Relaxed surfaces of PaPdGa4Sn (Pmm2)

Miller indices refer to the conventional cell with roughly a = 4.4 Å, b = 4.5 Å, c = 7.1 Å. A slab's termination, or an adsorbate's site, needn't be the most stable one. Unless it was free, the lattice is the bulk crystal's, which may come from another functional.

A (001) slab (8 Ga, 2 Pa, 2 Pd and 2 Sn atoms), relaxed in RPBE with the first 4 atoms held:
14
Lattice="6.3255 0 0 0.1248 6.3243 0 0 0 22.6965" pbc="T T F"
Ga 3.163 0 11.083
Ga 0.062 3.162 11.083
Pa 0 0 11.196
Pa 3.225 3.162 11.196
Pd 0 0 8.353
Ga 4.639 1.72 9.037
Ga 1.811 4.604 9.037
Ga 1.727 1.694 9.079
Ga 4.723 4.631 9.079
Ga 4.836 1.519 13.26
Ga 1.614 4.805 13.26
Sn 1.449 1.421 13.523
Sn 5.001 4.903 13.523
Pd 3.225 3.162 14.258

A (001) slab (8 Ga, 2 Pa, 2 Pd and 2 Sn atoms), relaxed in RPBE with the first 7 atoms held:
14
Lattice="6.3255 0 0 0.1248 6.3243 0 0 0 22.6965" pbc="T T F"
Pd 3.225 3.162 7.188
Sn 1.449 1.421 7.923
Sn 5.001 4.903 7.923
Ga 4.836 1.519 8.186
Ga 1.614 4.805 8.186
Pa 0 0 10.251
Pa 3.225 3.162 10.251
Ga 3.163 0 10.258
Ga 0.062 3.162 10.258
Ga 1.726 1.692 12.347
Ga 4.725 4.632 12.347
Ga 4.639 1.72 12.395
Ga 1.811 4.604 12.395
Pd 0 0 13.081

A (001) slab with CO added as an adsorbate (1 C, 8 Ga, 1 O, 2 Pa, 2 Pd and 2 Sn atoms), relaxed in RPBE with the first 9 atoms held:
16
Lattice="6.3255 0 0 0.1248 6.3243 0 0 0 22.6965" pbc="T T F"
Pd 0 0 7.103
Ga 1.727 1.694 7.829
Ga 4.639 1.72 7.787
Ga 1.811 4.604 7.787
Ga 4.723 4.631 7.829
Ga 3.163 0 9.833
Ga 0.062 3.162 9.833
Pa 0 0 9.946
Pa 3.225 3.162 9.946
Ga 4.797 1.559 12.006
Ga 1.654 4.765 12.005
Sn 1.498 1.472 12.229
Sn 4.95 4.856 12.23
Pd 3.226 3.161 13.305
C 3.227 3.16 15.279
O 3.225 3.16 16.432

A (001) slab with CO added as an adsorbate (1 C, 8 Ga, 1 O, 2 Pa, 2 Pd and 2 Sn atoms), relaxed in RPBE with the first 7 atoms held:
16
Lattice="6.3255 0 0 0.1248 6.3243 0 0 0 22.6965" pbc="T T F"
Pd 3.225 3.162 7.188
Sn 1.449 1.421 7.923
Sn 5.001 4.903 7.923
Ga 4.836 1.519 8.186
Ga 1.614 4.805 8.186
Pa 0 0 10.251
Pa 3.225 3.162 10.251
Ga 3.162 0.001 10.283
Ga 0.062 3.162 10.265
Ga 1.667 1.658 12.331
Ga 4.781 4.669 12.331
Ga 4.702 1.679 12.354
Ga 1.748 4.648 12.354
Pd 6.324 0.001 13.368
C 6.317 0.007 15.359
O 6.309 0.014 16.513
